Relaxed crystal structures

PtIn (Pm-3m), relaxed in r2SCAN:
{"group": "Pm-3m", "cell": {"a": 3.283}, "sites": [["Pt", "1a", 0, 0, 0], ["In", "1b", 0.5, 0.5, 0.5]]}

PtGa (P4/mmm), relaxed in r2SCAN:
{"group": "P4/mmm", "cell": {"a": 3.259, "c": 2.806}, "sites": [["Ga", "1a", 0, 0, 0], ["Pt", "1d", 0.5, 0.5, 0.5]]}

PtIn (P4/mmm), relaxed in r2SCAN:
{"group": "P4/mmm", "cell": {"a": 3.467, "c": 2.952}, "sites": [["In", "1a", 0, 0, 0], ["Pt", "1d", 0.5, 0.5, 0.5]]}

PtCd (Pmma), relaxed in r2SCAN:
{"group": "Pmma", "cell": {"a": 4.743, "b": 2.965, "c": 4.865}, "sites": [["Pt", "2f", 0.25, 0.5, 0.8042], ["Cd", "2e", 0.25, 0, 0.2983]]}

PtCd (P213), relaxed in r2SCAN:
{"group": "P2_13", "cell": {"a": 5.208}, "sites": [["Pt", "4a", 0.1504, 0.1504, 0.1504], ["Cd", "4a", 0.8446, 0.8446, 0.8446]]}
